Relaxed point defects in AgCO2 (P21/c)

Each is one defect in a periodic cell, named by the atoms that it adds and removes. Nearby atoms may have rearranged, and its site needn't be the most stable one. Unless it was free, the lattice is the bulk crystal's, which may come from another functional.

One Ag vacancy (Ag23C24O48, charge -1), loosely relaxed in r2SCAN:
95
Lattice="-2.1537 -6.3079 9.2061 2.1537 -6.3079 -9.2061 10.0435 -6.3079 -0.0015" pbc="T T T"
O 8.097 -10.565 -8.172
O 3.714 -8.072 -8.128
Ag 4.215 -9.391 -6.054
Ag 7.66 -9.425 -6.012
O 6.33 -11.265 -5.722
O 9.64 -11.247 -5.697
O 1.783 -7.356 -5.574
O 5.187 -7.405 -5.612
O 2.958 -4.93 -5.64
C 9.107 -13.306 -4.573
C 6.417 -11.906 -4.642
C 9.754 -11.899 -4.628
C 5.775 -7.016 -4.567
C 3.073 -5.597 -4.587
C 2.393 -6.995 -4.545
O 3.662 -11.527 -3.59
O 6.998 -11.517 -3.589
O 10.348 -11.512 -3.581
O 9.197 -13.945 -3.489
O 2.514 -7.654 -3.464
O 5.861 -7.653 -3.482
O 3.714 -5.251 -3.546
Ag 1.221 -9.506 -3.199
Ag 4.512 -9.472 -3.222
Ag 7.909 -9.486 -3.197
Ag 1.152 -3.151 -3.206
Ag 3.223 -12.667 -1.415
Ag 9.971 -12.654 -1.416
Ag 6.544 -12.633 -1.411
Ag 3.203 -6.335 -1.399
Ag 6.641 -6.337 -1.401
O 1.891 -10.841 -1.084
O 5.257 -10.788 -1.114
O 8.647 -10.816 -1.105
O 1.89 -4.485 -1.144
O 5.29 -4.513 -1.102
O 7.421 -14.662 -1.046
O 0.754 -8.399 -1.016
O 4.08 -8.374 -1.018
O 7.472 -8.395 -1.036
O 0.782 -2.022 -1.015
C 1.992 -3.847 -0.06
C 8.689 -16.451 -0.048
C 4.704 -15.085 0.024
C 8.022 -15.049 -0.001
C 1.982 -10.196 -0.003
C 5.337 -10.154 -0.027
C 8.723 -10.171 -0.024
C 1.32 -8.797 0.041
C 4.665 -8.761 0.031
C 8.043 -8.779 0.027
C 5.364 -3.871 -0.02
C 1.394 -2.415 0.029
O 9.257 -16.875 0.976
O 2.593 -10.562 1.036
O 9.305 -10.555 1.029
O 5.923 -10.544 1.02
O 2.575 -4.262 0.983
O 4.789 -14.439 1.101
O 8.115 -14.396 1.074
O 1.4 -8.152 1.122
O 4.744 -8.125 1.116
O 8.094 -8.149 1.111
Ag 3.352 -12.638 1.401
Ag 6.787 -12.58 1.401
Ag 0.126 -6.288 1.394
Ag 3.461 -6.272 1.397
Ag 6.948 -6.243 1.401
Ag 8.958 -15.811 3.127
Ag 2.148 -9.458 3.203
Ag 5.491 -9.432 3.196
Ag 8.857 -9.375 3.194
O 4.199 -11.288 3.497
O 7.564 -11.262 3.49
O 0.848 -4.979 3.479
O 6.386 -13.692 3.572
O -0.316 -7.408 3.573
O 3.03 -7.401 3.564
O 6.367 -7.391 3.587
C 6.987 -13.313 4.618
C 4.293 -11.928 4.578
C 7.656 -11.913 4.569
C 0.277 -7.02 4.618
C 3.607 -7.005 4.615
C 0.931 -5.615 4.564
O 4.892 -11.543 5.621
O 8.248 -11.541 5.618
O 7.078 -13.959 5.695
O 0.375 -7.663 5.697
O 3.69 -7.641 5.7
Ag 2.422 -9.515 6.007
Ag 5.774 -9.501 6.001
Ag 7.732 -12.624 7.973
O 6.454 -10.764 8.046
O 1.971 -8.392 8.174

One C vacancy (Ag24C23O48, charge +2, atomic moments summing to 1.8 μB), loosely relaxed in r2SCAN:
95
Lattice="-2.1537 -6.3079 9.2061 2.1537 -6.3079 -9.2061 10.0435 -6.3079 -0.0015" pbc="T T T"
O 8.148 -10.616 -8.159
O 3.666 -8.068 -8.137
Ag 2.212 -6.33 -7.802
Ag 7.539 -9.539 -5.973
Ag 4.427 -9.347 -6.049
O 6.285 -11.429 -5.731
O 9.729 -11.163 -5.675
O 1.755 -7.48 -5.659
O 2.992 -5.098 -5.705
O 5.21 -7.293 -5.606
C 6.34 -12.057 -4.639
C 9.82 -11.787 -4.586
C 2.317 -7.116 -4.592
C 5.802 -6.887 -4.566
C 3.032 -5.74 -4.617
C 9.154 -13.184 -4.504
O 6.89 -11.65 -3.578
O 3.668 -11.378 -3.577
O 3.593 -5.361 -3.554
O 10.431 -11.401 -3.547
O 9.138 -7.758 -3.493
O 2.331 -7.75 -3.496
O 5.891 -7.517 -3.48
O 9.214 -13.792 -3.391
Ag 1.003 -9.528 -3.421
Ag 7.708 -9.555 -3.211
Ag 4.672 -9.389 -3.241
Ag 1.343 -3.098 -3.215
Ag 3.8 -12.747 -1.661
Ag 6.662 -12.66 -1.392
Ag 9.946 -12.517 -1.431
Ag 3.2 -6.387 -1.401
Ag 6.665 -6.315 -1.427
O 1.672 -10.657 -1.163
O 8.716 -17.065 -1.099
O 5.199 -10.836 -1.088
O 8.545 -10.808 -1.144
O 7.382 -8.391 -1.057
O 5.269 -4.597 -1.07
O 1.896 -4.523 -1.083
O 7.542 -14.666 -1.006
O 4.12 -8.391 -1.039
O 0.745 -2.087 -1.024
O 1.159 -7.843 -0.629
C 2.106 -10.6 -0.081
C 8.65 -10.153 -0.07
C 8.821 -16.431 -0.014
C 8.14 -15.037 0.043
C 5.336 -10.172 -0.018
C 4.664 -8.773 0.031
C 7.986 -8.766 -0.018
C 1.993 -3.865 -0.01
C 5.379 -3.949 0.007
C 1.371 -2.438 0.015
C 4.723 -15.172 0.06
O 1.216 -7.865 0.657
O 9.422 -16.814 1.028
O 2.573 -10.563 0.997
O 5.955 -10.547 1.014
O 9.26 -10.524 0.97
O 2.553 -4.269 1.049
O 4.895 -14.504 1.113
O 8.229 -14.384 1.12
O 4.695 -8.157 1.131
O 8.098 -8.123 1.064
Ag 6.777 -12.625 1.425
Ag 3.454 -6.298 1.421
Ag 6.904 -6.274 1.418
Ag 3.761 -12.652 1.542
Ag 0.016 -6.189 1.463
Ag 8.632 -9.457 3.078
Ag 8.941 -15.681 3.185
Ag 5.621 -9.35 3.192
Ag 1.937 -9.498 3.449
O 7.517 -11.406 3.463
O 4.233 -11.17 3.464
O -0.208 -7.306 3.522
O 0.855 -4.819 3.494
O 6.318 -13.804 3.576
O 2.92 -7.536 3.566
O 6.453 -7.309 3.655
C 6.904 -13.426 4.63
C 7.56 -12.017 4.565
C 4.308 -11.794 4.563
C 3.513 -7.151 4.621
C 0.305 -6.877 4.6
C 0.939 -5.465 4.568
O 8.09 -11.588 5.63
O 4.88 -11.392 5.612
O 3.587 -7.781 5.708
O 0.345 -7.501 5.69
Ag 5.838 -9.409 6.003
Ag 2.302 -9.648 6.156
Ag 7.597 -12.758 7.795
O 1.914 -8.495 8.252

One C vacancy (Ag24C23O48, charge +4), loosely relaxed in r2SCAN:
95
Lattice="-2.1537 -6.3079 9.2061 2.1537 -6.3079 -9.2061 10.0435 -6.3079 -0.0015" pbc="T T T"
O 8.094 -10.645 -8.125
Ag 2.262 -6.328 -7.824
Ag 4.392 -9.328 -6.058
Ag 7.545 -9.559 -5.98
O 6.342 -11.472 -5.777
O 9.768 -11.173 -5.672
O 1.783 -7.491 -5.675
O 3.018 -5.108 -5.703
O 5.261 -7.317 -5.603
C 6.359 -12.067 -4.66
C 9.828 -11.791 -4.576
C 2.327 -7.125 -4.6
C 3.042 -5.75 -4.613
C 9.157 -13.189 -4.506
C 5.8 -6.887 -4.545
O 6.866 -11.619 -3.596
O 3.656 -11.376 -3.596
O 10.402 -11.396 -3.518
O 2.326 -7.764 -3.506
O 9.093 -7.74 -3.477
O 3.588 -5.366 -3.542
O 9.187 -13.792 -3.389
Ag 1.029 -9.549 -3.4
O 5.846 -7.5 -3.443
Ag 4.676 -9.403 -3.284
Ag 7.765 -9.567 -3.227
Ag 1.337 -3.105 -3.237
Ag 3.757 -12.761 -1.704
Ag 6.657 -12.685 -1.396
Ag 9.853 -12.562 -1.364
Ag 3.152 -6.437 -1.437
Ag 6.623 -6.34 -1.396
O 8.529 -10.791 -1.156
O 1.682 -10.588 -1.159
O 8.724 -17.105 -1.094
O 5.218 -10.845 -1.11
O 4.199 -8.371 -1.099
O 7.407 -8.361 -1.09
O 1.95 -4.509 -1.114
O 0.799 -2.075 -1.061
O 7.56 -14.692 -1.006
O 5.231 -4.628 -1.039
O 1.384 -7.6 -0.615
C 2.105 -10.517 -0.074
C 8.601 -10.15 -0.069
C 8.813 -16.478 -0.003
C 8.141 -15.077 0.046
C 5.335 -10.187 -0.034
C 4.702 -8.762 -0.006
C 7.967 -8.752 -0.031
C 5.342 -3.971 0.032
C 2.012 -3.867 -0.029
C 1.368 -2.454 0.002
C 4.713 -15.176 0.073
O 1.441 -7.591 0.726
O 5.914 -10.574 1.017
O 2.565 -10.488 1.006
O 9.149 -10.544 0.997
O 2.548 -4.275 1.041
O 9.387 -16.872 1.051
O 4.856 -14.524 1.138
O 8.217 -14.429 1.129
O 4.726 -8.134 1.084
O 8.055 -8.116 1.056
O 1.434 -1.81 1.084
Ag 6.791 -12.642 1.439
Ag 6.884 -6.275 1.401
Ag -0.066 -6.21 1.425
Ag 3.279 -6.367 1.527
Ag 3.833 -12.591 1.577
Ag 8.611 -9.448 3.089
Ag 8.923 -15.669 3.199
Ag 5.605 -9.342 3.177
Ag 1.935 -9.509 3.443
O 7.506 -11.413 3.47
O 4.246 -11.169 3.5
O -0.215 -7.299 3.495
O 0.875 -4.82 3.462
O 6.348 -13.844 3.569
O 2.942 -7.569 3.569
O 6.483 -7.318 3.639
C 0.936 -5.461 4.539
C 6.896 -13.429 4.63
C 7.55 -12.018 4.575
C 4.3 -11.789 4.603
C 3.532 -7.157 4.622
C 0.291 -6.868 4.576
O 8.076 -11.584 5.64
O 4.845 -11.379 5.663
O 3.588 -7.773 5.715
O 0.319 -7.5 5.666
Ag 5.861 -9.422 5.996
Ag 2.325 -9.664 6.173
Ag 7.635 -12.759 7.798
O 1.956 -8.481 8.24

One C vacancy (Ag24C23O48, charge -2), loosely relaxed in r2SCAN:
95
Lattice="-2.1537 -6.3079 9.2061 2.1537 -6.3079 -9.2061 10.0435 -6.3079 -0.0015" pbc="T T T"
O 8.001 -10.571 -8.203
Ag 2.486 -6.203 -7.766
Ag 7.605 -9.463 -6.018
Ag 4.429 -9.371 -6.031
O 9.673 -11.093 -5.781
O 6.301 -11.343 -5.731
O 1.806 -7.452 -5.61
O 5.25 -7.3 -5.63
O 2.894 -5.016 -5.588
C 9.059 -13.162 -4.723
C 9.768 -11.782 -4.725
C 6.342 -11.958 -4.63
C 5.864 -6.936 -4.59
C 2.403 -7.123 -4.54
C 3.041 -5.708 -4.537
O 10.38 -11.466 -3.674
O 9.002 -13.756 -3.624
O 6.878 -11.546 -3.566
O 3.687 -11.444 -3.572
O 2.518 -7.839 -3.512
O 9.255 -7.703 -3.496
O 5.988 -7.605 -3.529
O 3.662 -5.371 -3.499
Ag 7.768 -9.477 -3.196
Ag 4.549 -9.387 -3.175
Ag 1.323 -3.177 -3.21
Ag 0.732 -9.405 -2.705
Ag 6.476 -12.734 -1.407
Ag 3.07 -12.496 -1.416
Ag 6.51 -6.286 -1.428
Ag 9.414 -12.559 -1.327
O 8.65 -10.589 -1.196
O 8.741 -17.114 -1.115
O 5.35 -10.753 -1.114
O 4.353 -8.206 -1.071
Ag 2.122 -7.104 -1.135
O 1.892 -4.572 -1.108
O 5.206 -4.486 -1.146
O 0.891 -2.051 -1.054
O 7.239 -14.837 -0.958
O 10.007 -14.488 -1.038
O 7.507 -8.236 -1.016
O 2.172 -10.454 -0.873
C 5.287 -3.866 -0.058
C 8.801 -16.436 -0.043
C 4.646 -15.083 -0.002
C 8.031 -15.106 0
C 5.459 -10.101 -0.043
C 8.717 -10.042 -0.045
C 4.813 -8.684 -0.007
C 8.113 -8.626 0.022
C 1.989 -3.938 -0.037
C 1.403 -2.494 0.015
C 2.2 -10.065 0.356
O 2.019 -8.856 0.735
O 9.374 -16.818 1.02
O 6.043 -10.495 1.008
O 9.203 -10.542 0.988
O 2.533 -4.343 1.038
O 4.759 -14.486 1.108
O 8.088 -14.447 1.091
O 4.801 -8.123 1.128
O 8.247 -7.987 1.098
Ag 0.379 -7.034 1.139
O 1.469 -1.877 1.109
Ag 3.71 -12.634 1.32
O 2.5 -10.915 1.315
Ag 3.413 -6.348 1.308
Ag 6.938 -6.161 1.317
Ag 6.94 -12.531 1.365
Ag 9.038 -15.691 3.139
Ag 2.146 -9.523 3.222
Ag 5.594 -9.347 3.203
Ag 8.808 -9.46 3.272
O 6.422 -7.268 3.39
O 7.548 -11.311 3.509
O 4.332 -11.209 3.51
O -0.164 -7.319 3.473
O 0.861 -4.828 3.502
O 6.402 -13.736 3.586
O 2.974 -7.449 3.563
C 7.005 -13.364 4.634
C 7.664 -11.955 4.588
C 4.379 -11.842 4.595
C 3.528 -7.06 4.63
C 0.327 -6.906 4.565
C 0.953 -5.488 4.564
O 8.274 -11.559 5.618
O 4.929 -11.46 5.666
O 3.583 -7.699 5.715
O 0.345 -7.54 5.654
Ag 2.251 -9.582 6.038
Ag 5.81 -9.399 6.062
Ag 7.931 -12.605 7.826
O 1.916 -8.329 8.177

One C vacancy (Ag24C23O48, charge -4), loosely relaxed in r2SCAN:
95
Lattice="-2.1537 -6.3079 9.2061 2.1537 -6.3079 -9.2061 10.0435 -6.3079 -0.0015" pbc="T T T"
O 8.044 -10.531 -8.186
Ag 2.528 -6.284 -7.844
Ag 4.507 -9.54 -6.1
Ag 7.617 -9.442 -6.075
O 6.349 -11.373 -5.69
O 9.664 -11.076 -5.691
O 5.209 -7.387 -5.721
O 3.047 -5.025 -5.725
O 1.827 -7.394 -5.648
C 9.241 -13.202 -4.687
C 9.844 -11.78 -4.664
C 5.806 -6.974 -4.687
C 6.498 -12.001 -4.607
C 2.477 -7.083 -4.6
C 3.154 -5.674 -4.64
O 3.818 -11.517 -3.673
O 9.222 -13.831 -3.595
O 7.08 -11.561 -3.573
O 10.471 -11.451 -3.619
O 2.591 -7.778 -3.567
O 5.953 -7.622 -3.617
O 3.74 -5.293 -3.601
Ag 1.397 -3.178 -3.275
Ag 7.799 -9.461 -3.244
Ag 4.575 -9.445 -3.219
Ag 0.802 -9.218 -2.805
Ag 3.267 -12.644 -1.473
Ag 6.439 -6.275 -1.491
Ag 6.635 -12.863 -1.398
O 2.065 -10.733 -1.382
Ag 9.584 -12.571 -1.309
O 5.51 -10.896 -1.191
O 8.749 -10.535 -1.19
O 4.536 -8.351 -1.124
O 7.519 -8.191 -1.105
O 1.841 -4.684 -1.079
O 5.211 -4.486 -1.114
O 0.932 -2.134 -1.067
O 7.208 -14.952 -0.963
O 9.494 -14.66 -0.915
C 2.232 -10.087 -0.285
C 8.346 -15.088 -0.195
C 8.735 -16.603 -0.054
C 5.58 -10.264 -0.103
C 8.75 -9.937 -0.081
C 5.01 -8.83 -0.075
C 8.125 -8.54 -0.054
C 2.045 -4.012 -0.053
C 4.679 -15.072 -0.001
C 5.337 -3.831 -0.049
C 1.443 -2.579 0
Ag 1.514 -8.252 0.405
O 2.814 -10.614 0.724
O 9.256 -16.993 1.035
O 8.229 -14.495 1.037
O 6.105 -10.686 0.97
O 9.206 -10.373 1.009
O 5.087 -8.225 1.041
O 8.235 -7.879 1.009
O 2.705 -4.362 0.98
O 4.733 -14.439 1.092
O 1.48 -1.962 1.102
Ag 7.05 -12.694 1.3
Ag 3.439 -12.601 1.285
Ag 6.719 -6.21 1.323
Ag 3.545 -6.513 1.372
Ag -0.081 -6.114 1.483
O 1.554 -7.255 2.327
Ag 8.842 -15.537 3.037
Ag 5.634 -9.425 3.141
Ag 1.606 -9.267 3.073
Ag 8.701 -9.378 3.303
O 4.124 -11.211 3.396
O 6.648 -7.326 3.424
O 7.353 -11.21 3.526
O 6.28 -13.664 3.599
O 3.85 -7.827 3.628
O 0.585 -4.672 3.645
O -0.758 -7.069 3.789
C 4.248 -11.854 4.464
C 6.873 -13.276 4.647
C 7.472 -11.847 4.614
C 0.843 -5.451 4.603
C 3.835 -7.154 4.674
C 0.101 -6.814 4.665
O 4.836 -11.461 5.515
O 0.398 -7.567 5.644
O 7.008 -13.938 5.709
O 8.039 -11.423 5.652
O 3.473 -7.578 5.817
Ag 2.398 -9.559 5.951
Ag 5.673 -9.421 6.138
Ag 8.086 -12.637 7.776
O 6.479 -11.027 8.118
O 1.937 -8.383 8.156

One C vacancy (Ag24C23O48, charge +1, atomic moments summing to 0.9 μB), loosely relaxed in r2SCAN:
95
Lattice="-2.1537 -6.3079 9.2061 2.1537 -6.3079 -9.2061 10.0435 -6.3079 -0.0015" pbc="T T T"
O 8.15 -10.651 -8.166
O 3.688 -7.986 -8.15
Ag 2.149 -6.313 -7.792
Ag 4.436 -9.358 -6.051
Ag 7.539 -9.561 -5.983
O 6.238 -11.431 -5.744
O 9.716 -11.146 -5.705
O 1.732 -7.491 -5.663
O 2.973 -5.104 -5.721
O 5.217 -7.293 -5.617
C 6.319 -12.059 -4.656
C 9.146 -13.186 -4.564
C 9.816 -11.787 -4.625
C 2.326 -7.136 -4.607
C 5.812 -6.891 -4.578
C 3.027 -5.752 -4.636
O 6.897 -11.657 -3.605
O 10.429 -11.412 -3.586
O 3.591 -5.374 -3.577
O 9.22 -13.813 -3.468
O 3.67 -11.366 -3.53
O 2.378 -7.785 -3.524
O 9.134 -7.76 -3.491
O 5.911 -7.524 -3.495
Ag 0.922 -9.481 -3.31
Ag 7.733 -9.581 -3.213
Ag 4.659 -9.368 -3.232
Ag 1.344 -3.103 -3.214
Ag 3.865 -12.728 -1.614
Ag 6.721 -12.615 -1.399
Ag 10.021 -12.551 -1.439
Ag 3.086 -6.398 -1.399
Ag 6.673 -6.352 -1.435
O 8.732 -17.026 -1.109
O 5.225 -10.797 -1.093
O 8.597 -10.834 -1.14
O 1.701 -10.694 -1.109
O 5.315 -4.602 -1.097
O 1.95 -4.42 -1.11
O 7.54 -14.642 -1.011
O 4.111 -8.367 -1.036
O 7.426 -8.426 -1.048
O 0.724 -2.032 -1.015
O 0.962 -8.02 -0.676
C 8.7 -10.191 -0.057
C 8.818 -16.399 -0.015
C 4.757 -15.194 0.047
C 8.133 -15.012 0.042
C 2.128 -10.596 -0.027
C 5.345 -10.139 -0.017
C 8.028 -8.806 -0.006
C 4.667 -8.741 0.031
C 5.405 -3.973 -0.01
C 2.02 -3.783 -0.024
C 1.38 -2.368 0.011
O 1.271 -8.008 0.654
O 9.38 -16.804 1.037
O 2.619 -10.59 1.042
O 9.301 -10.563 0.988
O 5.954 -10.526 1.016
O 2.557 -4.195 1.042
O 4.917 -14.537 1.109
O 8.192 -14.372 1.127
O 8.13 -8.163 1.077
O 4.705 -8.124 1.129
Ag 6.809 -12.593 1.42
Ag 3.228 -6.357 1.398
Ag 6.915 -6.308 1.385
Ag 3.8 -12.67 1.525
Ag 0.189 -6.243 1.463
Ag 8.677 -9.501 3.129
Ag 8.93 -15.643 3.178
Ag 5.609 -9.337 3.19
Ag 1.865 -9.472 3.398
O 7.478 -11.391 3.487
O 4.235 -11.171 3.458
O 6.312 -13.809 3.579
O 2.87 -7.534 3.581
O -0.274 -7.269 3.611
O 6.423 -7.284 3.594
O 0.828 -4.803 3.551
C 6.894 -13.427 4.633
C 7.542 -12.013 4.582
C 4.311 -11.795 4.556
C 3.492 -7.153 4.62
C 0.92 -5.449 4.625
C 0.278 -6.859 4.672
O 8.085 -11.592 5.643
O 4.878 -11.395 5.609
O 3.59 -7.792 5.701
O 0.36 -7.493 5.758
Ag 5.809 -9.394 6.006
Ag 2.288 -9.661 6.13
Ag 7.57 -12.723 7.805
O 1.969 -8.499 8.233

One C vacancy (Ag24C23O48, charge -1, atomic moments summing to 0.9 μB), loosely relaxed in r2SCAN:
95
Lattice="-2.1537 -6.3079 9.2061 2.1537 -6.3079 -9.2061 10.0435 -6.3079 -0.0015" pbc="T T T"
O 8.037 -10.583 -8.214
O 3.621 -8.121 -8.09
Ag 2.338 -6.267 -7.766
Ag 7.567 -9.489 -6.014
Ag 4.423 -9.346 -6.003
O 6.296 -11.363 -5.707
O 9.676 -11.09 -5.721
O 2.924 -5.055 -5.664
O 1.742 -7.466 -5.598
O 5.271 -7.302 -5.62
C 9.763 -11.769 -4.662
C 9.06 -13.153 -4.638
C 6.34 -11.985 -4.61
C 2.387 -7.123 -4.561
C 5.863 -6.927 -4.571
C 3.041 -5.713 -4.588
O 3.687 -11.423 -3.595
O 10.379 -11.439 -3.612
O 9.018 -13.755 -3.536
O 6.878 -11.571 -3.546
O 2.533 -7.816 -3.523
O 9.225 -7.767 -3.519
O 5.959 -7.583 -3.499
O 3.633 -5.345 -3.544
Ag 7.739 -9.499 -3.184
Ag 4.566 -9.382 -3.165
Ag 1.339 -3.152 -3.209
Ag 0.947 -9.557 -2.905
Ag 6.461 -12.695 -1.385
Ag 9.562 -12.589 -1.367
Ag 3.154 -12.529 -1.42
Ag 6.598 -6.306 -1.417
O 0.41 -8.099 -1.287
Ag 2.341 -6.852 -1.155
O 5.307 -4.493 -1.172
O 8.76 -17.033 -1.142
O 5.307 -10.752 -1.09
O 8.624 -10.683 -1.133
O 1.974 -4.476 -1.118
O 7.376 -14.714 -0.976
O 4.219 -8.267 -1.026
O 7.487 -8.305 -0.991
O 0.831 -2.037 -1.025
O 1.953 -10.636 -0.923
C 5.342 -3.877 -0.08
C 8.753 -16.436 -0.028
C 4.679 -15.097 -0.02
C 8.072 -15.047 0.028
C 5.397 -10.105 -0.011
C 8.71 -10.104 -0.004
C 4.698 -8.715 0.042
C 2.018 -3.866 -0.027
C 1.393 -2.444 0.03
C 8.067 -8.702 0.059
C 2.077 -10.103 0.244
O 1.579 -8.967 0.562
O 9.258 -10.561 1.025
O 6.01 -10.482 1.028
O 9.191 -16.9 1.06
O 4.771 -14.492 1.088
O 8.204 -14.37 1.084
O 8.162 -8.07 1.143
O 2.515 -4.298 1.061
O 2.71 -10.727 1.207
O 4.66 -8.141 1.172
Ag 3.68 -12.621 1.325
Ag 0.364 -6.459 1.273
Ag 6.846 -12.557 1.398
Ag 3.438 -6.282 1.396
Ag 6.92 -6.202 1.365
Ag 2.147 -9.519 3.135
Ag 9.058 -15.707 3.163
Ag 5.578 -9.337 3.196
Ag 8.747 -9.474 3.323
O 7.574 -11.37 3.501
O 4.327 -11.197 3.522
O -0.123 -7.339 3.465
O 6.417 -7.264 3.482
O 0.888 -4.844 3.469
O 6.389 -13.783 3.56
O 2.951 -7.462 3.577
C 0.973 -5.494 4.543
C 6.989 -13.422 4.614
C 7.661 -12.022 4.58
C 4.393 -11.843 4.598
C 3.527 -7.084 4.636
C 0.354 -6.913 4.558
O 8.248 -11.635 5.625
O 4.984 -11.473 5.654
O 3.602 -7.735 5.712
O 0.366 -7.536 5.653
Ag 2.275 -9.594 5.977
Ag 5.846 -9.433 6.012
Ag 7.857 -12.617 7.842
O 1.951 -8.355 8.152

One C vacancy (Ag24C23O48, charge -3, atomic moments summing to 0.8 μB), loosely relaxed in r2SCAN:
95
Lattice="-2.1537 -6.3079 9.2061 2.1537 -6.3079 -9.2061 10.0435 -6.3079 -0.0015" pbc="T T T"
O 8.06 -10.446 -8.198
Ag 2.507 -6.348 -7.839
Ag 4.565 -9.524 -6.087
Ag 7.591 -9.447 -6.055
O 6.328 -11.389 -5.679
O 9.676 -11.055 -5.725
O 5.204 -7.361 -5.688
O 3.027 -5.023 -5.714
O 1.832 -7.403 -5.646
C 9.22 -13.174 -4.706
C 9.833 -11.754 -4.691
C 5.804 -6.949 -4.656
C 6.479 -12.012 -4.593
C 2.451 -7.076 -4.585
C 3.132 -5.669 -4.628
O 9.198 -13.798 -3.611
O 7.058 -11.566 -3.56
O 3.706 -11.439 -3.558
O 10.449 -11.423 -3.64
O 5.933 -7.592 -3.58
O 3.715 -5.285 -3.588
O 2.531 -7.756 -3.537
O 9.18 -7.673 -3.523
Ag 1.391 -3.172 -3.288
Ag 7.761 -9.461 -3.23
Ag 4.584 -9.408 -3.217
Ag 0.839 -9.306 -3.014
Ag 6.369 -6.257 -1.466
Ag 6.671 -12.877 -1.424
Ag 3.182 -12.566 -1.415
Ag 9.644 -12.561 -1.36
O 5.44 -10.976 -1.151
O 1.963 -10.627 -1.199
O 8.696 -10.546 -1.163
O 9.569 -14.753 -1.068
O 4.409 -8.442 -1.069
O 7.448 -8.197 -1.089
O 1.826 -4.725 -1.053
O 5.192 -4.414 -1.108
O 0.935 -2.168 -1.065
O 7.285 -14.964 -1.044
C 8.39 -15.144 -0.274
C 8.769 -16.659 -0.118
C 5.555 -10.329 -0.075
C 2.118 -10.034 -0.096
C 8.718 -9.931 -0.067
C 4.662 -14.986 0.008
C 4.955 -8.903 -0.047
C 8.071 -8.538 -0.044
C 2.06 -4.038 -0.043
C 5.327 -3.753 -0.048
C 1.461 -2.602 -0.001
Ag 1.144 -8.172 0.302
O 8.37 -14.513 0.934
O 2.711 -10.493 0.917
O 9.307 -17.03 0.971
O 6.139 -10.731 0.974
O 9.216 -10.342 1.018
O 8.188 -7.866 1.011
O 2.736 -4.382 0.983
O 4.747 -14.342 1.091
O 5.08 -8.282 1.054
O 1.518 -1.977 1.095
Ag 7.161 -12.726 1.293
Ag 3.696 -6.476 1.273
Ag 6.682 -6.171 1.322
Ag 3.417 -12.53 1.366
Ag 0.091 -5.98 1.539
O 1.674 -7.355 2.117
Ag 8.905 -15.573 2.989
Ag 5.676 -9.427 3.145
Ag 1.75 -9.289 3.124
Ag 8.702 -9.371 3.263
O 4.172 -11.202 3.421
O 6.631 -7.304 3.406
O 7.436 -11.25 3.517
O 6.331 -13.696 3.564
O 0.682 -4.711 3.632
O 3.829 -7.849 3.652
O -0.608 -7.118 3.723
C 4.278 -11.843 4.492
C 6.915 -13.317 4.618
C 7.54 -11.897 4.598
C 3.798 -7.161 4.69
C 0.135 -6.819 4.687
C 0.844 -5.436 4.651
O 4.872 -11.454 5.54
O 8.115 -11.493 5.643
O 0.351 -7.537 5.707
O 3.395 -7.551 5.833
Ag 2.361 -9.55 5.978
Ag 5.717 -9.418 6.046
Ag 8.003 -12.734 7.77
O 6.471 -11.096 8.074
O 1.893 -8.307 8.178

One O vacancy (Ag24C24O47, charge +2), loosely relaxed in r2SCAN:
95
Lattice="-2.1537 -6.3079 9.2061 2.1537 -6.3079 -9.2061 10.0435 -6.3079 -0.0015" pbc="T T T"
O 8.243 -10.634 -8.184
Ag 11.768 -12.373 -7.6
Ag 7.817 -9.419 -6.037
Ag 4.216 -9.574 -5.77
O 9.704 -11.451 -5.726
O 6.371 -11.177 -5.748
O 5.186 -7.586 -5.687
O 1.993 -7.385 -5.704
C 6.454 -11.827 -4.666
C 3.13 -5.529 -4.663
C 9.085 -13.478 -4.577
C 9.756 -12.084 -4.637
C 5.743 -7.198 -4.612
C 2.487 -6.941 -4.624
O 10.309 -11.684 -3.571
O 7.052 -11.453 -3.619
O 3.67 -5.136 -3.586
O 9.212 -14.138 -3.513
O 5.787 -7.833 -3.527
O 2.509 -7.551 -3.522
Ag 1.007 -3.348 -3.363
O 3.518 -11.75 -3.27
Ag 1.287 -9.451 -3.239
Ag 8.023 -9.49 -3.226
Ag 4.275 -9.555 -3.021
Ag 6.594 -6.537 -1.45
Ag 2.931 -13.075 -1.358
Ag 10.092 -12.825 -1.411
Ag 6.473 -12.434 -1.396
Ag 3.068 -6.178 -1.437
O 2.023 -4.009 -1.171
O 8.391 -16.897 -1.088
O 8.905 -10.904 -1.08
O 5.208 -10.619 -1.058
O 5.28 -4.682 -1.053
O 7.42 -14.413 -1.044
O 0.871 -8.583 -1.041
O 7.727 -8.473 -1.027
O 3.933 -8.237 -0.987
O 1.702 -11.182 -0.946
C 2.229 -3.43 -0.099
C 1.835 -1.853 -0.134
C 8.588 -16.23 -0.042
C 4.901 -15.149 -0.037
C 8.005 -14.8 0.004
C 1.987 -10.435 0.033
C 8.938 -10.28 0.014
C 5.269 -9.967 0.021
C 1.406 -8.982 0.03
C 5.486 -3.98 -0.027
C 8.204 -8.899 0.064
C 4.574 -8.569 0.051
O 0.773 -1.471 0.235
O 9.219 -16.618 0.981
O 2.718 -10.729 1.018
O 2.623 -3.806 1.013
O 4.876 -14.53 1.061
O 8.13 -14.157 1.084
O 9.525 -10.651 1.074
O 5.844 -10.341 1.078
O 1.51 -8.322 1.099
O 4.688 -7.887 1.102
O 8.149 -8.304 1.173
Ag 3.733 -12.667 1.363
Ag 6.797 -12.35 1.429
Ag 6.752 -6.469 1.4
Ag 0.332 -6.399 1.432
Ag 3.27 -6.076 1.456
Ag 8.626 -15.734 3.11
Ag 9.042 -9.467 3.182
Ag 2.297 -9.402 3.161
Ag 5.306 -9.495 3.269
O 4.227 -11.479 3.446
O 0.931 -11.205 3.457
O 7.585 -11.194 3.511
O 3.053 -7.314 3.542
O 6.486 -13.668 3.584
O -0.285 -7.521 3.639
O 6.283 -7.518 3.601
O 0.921 -5.133 3.744
C 7 -13.238 4.649
C 4.25 -12.096 4.55
C 7.657 -11.834 4.591
C 3.629 -6.917 4.594
C 0.177 -7.165 4.748
C 0.884 -5.795 4.818
O 4.753 -11.665 5.623
O 8.25 -11.456 5.645
O 3.704 -7.544 5.684
O 7.045 -13.855 5.758
O 0.097 -7.832 5.831
Ag 2.616 -9.517 5.923
Ag 5.541 -9.529 6.044
Ag 7.388 -12.486 7.707
O 2.276 -8.438 8.068
